Relaxed structures from a DFT study of a recoiling N atom in AlN (P63mc); wurtzite structure, bonded to 4 Al, 192-atom cell at 0 K, 10° from pointing at a bonded neighbour, on a line that passes 0.3 Å from the Al atom 1.9 Å ahead

They can include metastable forms, forms that only their symmetry keeps from distorting, and reference structures, such as a clean host or a free molecule. Many lattices were held, and may come from another functional. Learned potentials proposed many of the starting structures, and made any amorphous part.

A supercell after a recoil (96 Al and 96 N atoms), relaxed in r2SCAN:
192
Lattice="4.6548 8.0624 -9.9511 -4.6548 -8.0624 -9.9511 -4.6548 13.4373 0" pbc="T T T"
N 0.007 1.798 -18.134
N -1.535 4.497 -18.138
N -3.084 7.181 -18.138
N -4.638 9.865 -18.14
N -3.113 12.509 -18.142
Al -1.544 0.899 -17.539
Al -0.04 3.568 -17.531
Al -1.545 6.286 -17.542
Al -3.09 8.971 -17.548
Al -4.651 11.639 -17.542
N -4.643 6.286 -15.651
N -1.542 6.283 -15.65
N -3.09 8.971 -15.653
N 0.011 8.971 -15.651
N -1.544 11.66 -15.652
N -1.542 0.91 -15.644
N -3.094 3.597 -15.646
N 0.001 3.596 -15.649
N -6.195 8.979 -15.641
N -4.649 11.656 -15.646
N -3.112 14.332 -15.636
Al -1.544 -0.882 -15.057
Al -4.651 4.495 -15.06
Al -3.097 7.181 -15.057
Al -0.004 7.187 -15.051
Al -4.64 9.867 -15.057
Al -1.543 9.871 -15.058
Al -3.094 1.807 -15.047
Al 0.003 1.795 -15.043
Al -1.557 4.498 -15.049
Al 1.534 4.499 -15.025
Al -3.097 12.542 -15.048
N -3.104 -3.563 -13.156
N -1.552 -0.875 -13.164
N -3.095 1.811 -13.15
N 0.005 1.809 -13.153
N -4.646 4.498 -13.159
N -1.543 4.493 -13.159
N -6.194 7.178 -13.164
N -3.093 7.177 -13.167
N 0.008 7.182 -13.163
N -4.64 9.868 -13.169
N -1.539 9.87 -13.168
N 1.558 9.871 -13.159
N -3.095 12.554 -13.161
N 0.002 12.557 -13.159
N -1.549 15.24 -13.15
N -4.648 -0.88 -13.148
N 1.547 4.5 -13.145
Al -3.095 -1.768 -12.58
Al -4.651 0.916 -12.572
Al -1.546 0.913 -12.562
Al -6.197 3.599 -12.57
Al -3.098 3.603 -12.564
Al 0.002 3.598 -12.554
Al -4.643 6.29 -12.561
Al -1.545 6.287 -12.562
Al 1.552 6.29 -12.553
Al -6.192 8.972 -12.598
Al -3.086 8.969 -12.567
Al 0.005 8.975 -12.564
Al -4.65 11.661 -12.576
Al -1.549 11.656 -12.557
Al -3.099 14.341 -12.558
Al 0.007 14.347 -12.567
Al -1.546 17.037 -12.572
N -4.653 -4.466 -10.659
N -6.199 -1.776 -10.671
N -3.099 -1.775 -10.653
N -4.647 0.911 -10.67
N -1.547 0.915 -10.663
N -6.195 3.599 -10.672
N -3.096 3.605 -10.667
N 0.009 3.598 -10.664
N -7.75 6.285 -10.676
N -4.648 6.295 -10.662
N -1.535 6.281 -10.673
N 1.562 6.284 -10.664
N -6.218 8.975 -10.724
N -3.065 8.956 -10.696
N 0.018 8.969 -10.676
N 3.114 8.973 -10.668
N -4.667 11.676 -10.711
N -1.55 11.657 -10.661
N 1.558 11.66 -10.668
N -3.096 14.35 -10.671
N 0.009 14.347 -10.67
N -1.542 17.038 -10.678
N 0.007 19.721 -10.68
Al -3.084 -3.578 -10.214
Al -4.642 -6.27 -10.085
Al -4.656 -0.876 -10.086
Al -1.525 -0.88 -10.09
Al -6.201 1.809 -10.086
Al -3.098 1.815 -10.082
Al 0.014 1.806 -10.077
Al -7.751 4.49 -10.089
Al -4.648 4.505 -10.075
Al -1.542 4.498 -10.074
Al 1.562 4.493 -10.079
Al -6.197 7.197 -10.068
Al -3.089 7.188 -10.064
Al 0.009 7.183 -10.075
Al 3.114 7.178 -10.082
Al -4.609 9.861 -10.057
Al -1.542 9.862 -10.054
Al 1.559 9.865 -10.077
Al -3.109 12.544 -10.058
Al -0.001 12.554 -10.074
Al -1.544 15.245 -10.084
Al 1.556 15.247 -10.085
Al 0.008 17.931 -10.086
N -4.875 9.169 -8.323
N -4.021 10.405 -8.319
N -4.637 -0.895 -8.185
N -1.545 -0.867 -8.179
N -6.193 1.8 -8.188
N -3.102 1.815 -8.183
N 0.011 1.819 -8.175
N -4.648 4.5 -8.18
N -1.532 4.481 -8.178
N 1.569 4.491 -8.18
N -6.297 7.057 -8.178
N -3.033 7.132 -8.177
N 0.037 7.166 -8.177
N 3.121 7.176 -8.182
N -1.422 9.844 -8.172
N 1.595 9.868 -8.181
N 0.022 12.56 -8.18
N -3.008 12.708 -8.172
N -1.508 15.288 -8.187
Al -3.084 -1.73 -7.573
Al -4.646 0.918 -7.594
Al -1.55 0.946 -7.591
Al -6.194 3.596 -7.598
Al -3.097 3.613 -7.593
Al 0.013 3.605 -7.589
Al -7.798 6.204 -7.579
Al -4.64 6.315 -7.605
Al -1.513 6.27 -7.585
Al 1.572 6.277 -7.591
Al -3.059 8.974 -7.629
Al 0.06 8.954 -7.581
Al -1.548 11.644 -7.604
Al 1.553 11.653 -7.592
Al 0.013 14.349 -7.598
Al -3.051 14.432 -7.58
Al -1.528 17.052 -7.59
Al -6.381 8.794 -7.509
Al -4.566 11.889 -7.531
N -3.099 -1.784 -5.7
N -1.548 0.919 -5.694
N -3.097 3.604 -5.693
N 0.008 3.603 -5.688
N -4.655 6.294 -5.697
N -1.536 6.284 -5.683
N 1.563 6.284 -5.692
N -6.25 8.965 -5.658
N -3.104 8.978 -5.71
N 0.022 8.966 -5.679
N -4.656 11.698 -5.665
N -1.546 11.663 -5.695
N -3.091 14.371 -5.681
Al -1.551 -0.865 -5.085
Al -3.1 1.815 -5.102
Al 0.008 1.814 -5.1
Al -4.651 4.5 -5.109
Al -1.546 4.497 -5.101
Al 1.56 4.497 -5.106
Al -6.21 7.156 -5.084
Al -3.098 7.19 -5.119
Al 0.012 7.18 -5.099
Al -4.651 9.876 -5.135
Al -1.547 9.867 -5.121
Al -3.08 12.573 -5.093
Al -1.533 15.249 -5.102
N -1.555 -0.877 -3.2
N 0.004 1.807 -3.202
N -1.549 4.493 -3.2
N -3.099 7.183 -3.213
N -4.656 9.871 -3.227
N -1.547 9.87 -3.213
N -3.094 12.56 -3.202
Al -1.549 0.914 -2.611
Al -3.104 3.598 -2.616
Al -0.001 3.596 -2.63
Al -1.55 6.289 -2.622
Al -3.101 8.976 -2.63
Al -4.65 11.66 -2.626
Al -3.091 14.351 -2.616
N -3.096 8.974 -0.728
Al -1.556 4.499 -0.135
